Relaxed structures from a DFT study of CH2 adsorbed on Co(0001)

They can include metastable forms and reference structures, such as a clean host or a free molecule. Learned potentials proposed many of the starting structures, and made any amorphous part.

A slab (CCo64H2, net moment 103.3 μB), relaxed in rev-vdW-DF2 with the first 32 atoms held:
67
Lattice="9.913 0 0 -4.9565 8.5849 0 0 0 22.5" pbc="T T F"
Co 0 1.431 6
Co 2.478 1.431 6
Co 4.957 1.431 6
Co 7.435 1.431 6
Co -1.239 3.577 6
Co 1.239 3.577 6
Co 3.717 3.577 6
Co 6.196 3.577 6
Co -2.478 5.723 6
Co 0 5.723 6
Co 2.478 5.723 6
Co 4.957 5.723 6
Co -3.717 7.87 6
Co -1.239 7.87 6
Co 1.239 7.87 6
Co 3.717 7.87 6
Co 1.239 0.715 8.001
Co 3.717 0.715 8.001
Co 6.196 0.715 8.001
Co 8.674 0.715 8.001
Co 0 2.862 8.001
Co 2.478 2.862 8.001
Co 4.957 2.862 8.001
Co 7.435 2.862 8.001
Co -1.239 5.008 8.001
Co 1.239 5.008 8.001
Co 3.717 5.008 8.001
Co 6.196 5.008 8.001
Co -2.478 7.154 8.001
Co 0 7.154 8.001
Co 2.478 7.154 8.001
Co 4.957 7.154 8.001
Co 0.005 1.43 10.043
Co 2.48 1.427 10.04
Co 4.959 1.425 10.036
Co 7.438 1.424 10.039
Co -1.232 3.57 10.043
Co 1.246 3.572 10.046
Co 3.717 3.576 10.038
Co 6.199 3.57 10.039
Co -2.475 5.718 10.042
Co 0.005 5.713 10.042
Co 2.484 5.71 10.037
Co 4.964 5.72 10.041
Co -3.713 7.862 10.04
Co -1.234 7.863 10.04
Co 1.243 7.861 10.036
Co 3.721 7.864 10.038
Co 1.249 0.686 11.975
Co 3.719 0.716 11.978
Co 6.195 0.708 11.977
Co 8.671 0.706 11.973
Co -0.021 2.844 12.019
Co 2.504 2.839 12.041
Co 4.952 2.856 11.975
Co 7.43 2.854 11.975
Co -1.256 5.022 11.975
Co 1.241 5.031 12.043
Co 3.739 5.014 11.97
Co 6.195 4.998 11.982
Co 0.006 7.144 11.979
Co 2.477 7.143 11.973
Co -2.472 7.152 11.983
Co 4.953 7.15 11.981
C 1.256 3.581 13.332
H 0.292 3.039 13.723
H 1.741 3.855 14.283

A slab (CCo64H2, net moment 103.4 μB), relaxed in rev-vdW-DF2 with the first 32 atoms held:
67
Lattice="9.913 0 0 -4.9565 8.5849 0 0 0 22.5" pbc="T T F"
Co 0 1.431 6
Co 2.478 1.431 6
Co 4.957 1.431 6
Co 7.435 1.431 6
Co -1.239 3.577 6
Co 1.239 3.577 6
Co 3.717 3.577 6
Co 6.196 3.577 6
Co -2.478 5.723 6
Co 0 5.723 6
Co 2.478 5.723 6
Co 4.957 5.723 6
Co -3.717 7.87 6
Co -1.239 7.87 6
Co 1.239 7.87 6
Co 3.717 7.87 6
Co 1.239 0.715 8.001
Co 3.717 0.715 8.001
Co 6.196 0.715 8.001
Co 8.674 0.715 8.001
Co 0 2.862 8.001
Co 2.478 2.862 8.001
Co 4.957 2.862 8.001
Co 7.435 2.862 8.001
Co -1.239 5.008 8.001
Co 1.239 5.008 8.001
Co 3.717 5.008 8.001
Co 6.196 5.008 8.001
Co -2.478 7.154 8.001
Co 0 7.154 8.001
Co 2.478 7.154 8.001
Co 4.957 7.154 8.001
Co 0.002 1.422 10.041
Co 2.485 1.428 10.04
Co 4.961 1.427 10.027
Co -1.232 3.573 10.035
Co 1.246 3.571 10.039
Co 3.724 3.573 10.045
Co 6.2 3.571 10.035
Co -2.471 5.718 10.039
Co 0.007 5.716 10.028
Co 2.485 5.717 10.027
Co 4.962 5.715 10.035
Co -3.709 7.865 10.035
Co -1.235 7.867 10.028
Co 7.438 1.422 10.057
Co 1.249 7.868 10.055
Co 3.72 7.863 10.058
Co 1.255 0.709 11.974
Co 3.735 0.71 11.974
Co 8.694 0.721 12.032
Co 0.009 2.867 11.972
Co 2.486 2.859 11.984
Co 4.966 2.851 11.978
Co 7.434 2.885 11.977
Co -1.23 5.006 11.976
Co 1.25 5.016 11.971
Co 3.719 5.013 11.979
Co 6.202 5.004 11.976
Co -0.013 7.14 11.964
Co 4.983 7.131 11.977
Co -2.469 7.151 11.975
Co 6.206 0.714 12.052
Co 2.485 7.155 12.053
C 2.483 8.578 13.378
H 8.398 0.534 13.763
H 1.993 8.295 14.323

A slab (CCo64H2, net moment 103.3 μB), relaxed in rev-vdW-DF2 with the first 32 atoms held:
67
Lattice="9.913 0 0 -4.9565 8.5849 0 0 0 22.5" pbc="T T F"
Co 0 1.431 6
Co 2.478 1.431 6
Co 4.957 1.431 6
Co 7.435 1.431 6
Co -1.239 3.577 6
Co 1.239 3.577 6
Co 3.717 3.577 6
Co 6.196 3.577 6
Co -2.478 5.723 6
Co 0 5.723 6
Co 2.478 5.723 6
Co 4.957 5.723 6
Co -3.717 7.87 6
Co -1.239 7.87 6
Co 1.239 7.87 6
Co 3.717 7.87 6
Co 1.239 0.715 8.001
Co 3.717 0.715 8.001
Co 6.196 0.715 8.001
Co 8.674 0.715 8.001
Co 0 2.862 8.001
Co 2.478 2.862 8.001
Co 4.957 2.862 8.001
Co 7.435 2.862 8.001
Co -1.239 5.008 8.001
Co 1.239 5.008 8.001
Co 3.717 5.008 8.001
Co 6.196 5.008 8.001
Co -2.478 7.154 8.001
Co 0 7.154 8.001
Co 2.478 7.154 8.001
Co 4.957 7.154 8.001
Co 0.004 1.424 10.039
Co 2.486 1.423 10.045
Co 4.963 1.425 10.047
Co 7.435 1.429 10.038
Co -1.232 3.573 10.04
Co 1.242 3.572 10.042
Co 3.723 3.566 10.042
Co 6.201 3.563 10.036
Co -2.475 5.717 10.037
Co 0.004 5.716 10.04
Co 2.483 5.717 10.04
Co 4.96 5.715 10.036
Co -3.715 7.862 10.039
Co -1.234 7.868 10.043
Co 1.24 7.865 10.04
Co 3.72 7.864 10.036
Co 1.234 0.708 11.975
Co 3.697 0.698 12.021
Co 6.222 0.693 12.039
Co 8.669 0.71 11.975
Co -0.001 2.852 11.982
Co 2.462 2.876 11.976
Co 4.958 2.885 12.044
Co 7.456 2.868 11.969
Co -1.243 5.004 11.981
Co 1.245 5.006 11.984
Co 3.724 4.998 11.979
Co 6.194 4.996 11.972
Co -2.482 7.145 11.973
Co 0.009 7.125 11.975
Co 4.956 7.147 11.978
Co 2.48 7.154 11.978
C 4.977 1.432 13.331
H 4.015 0.888 13.725
H 5.463 1.706 14.281
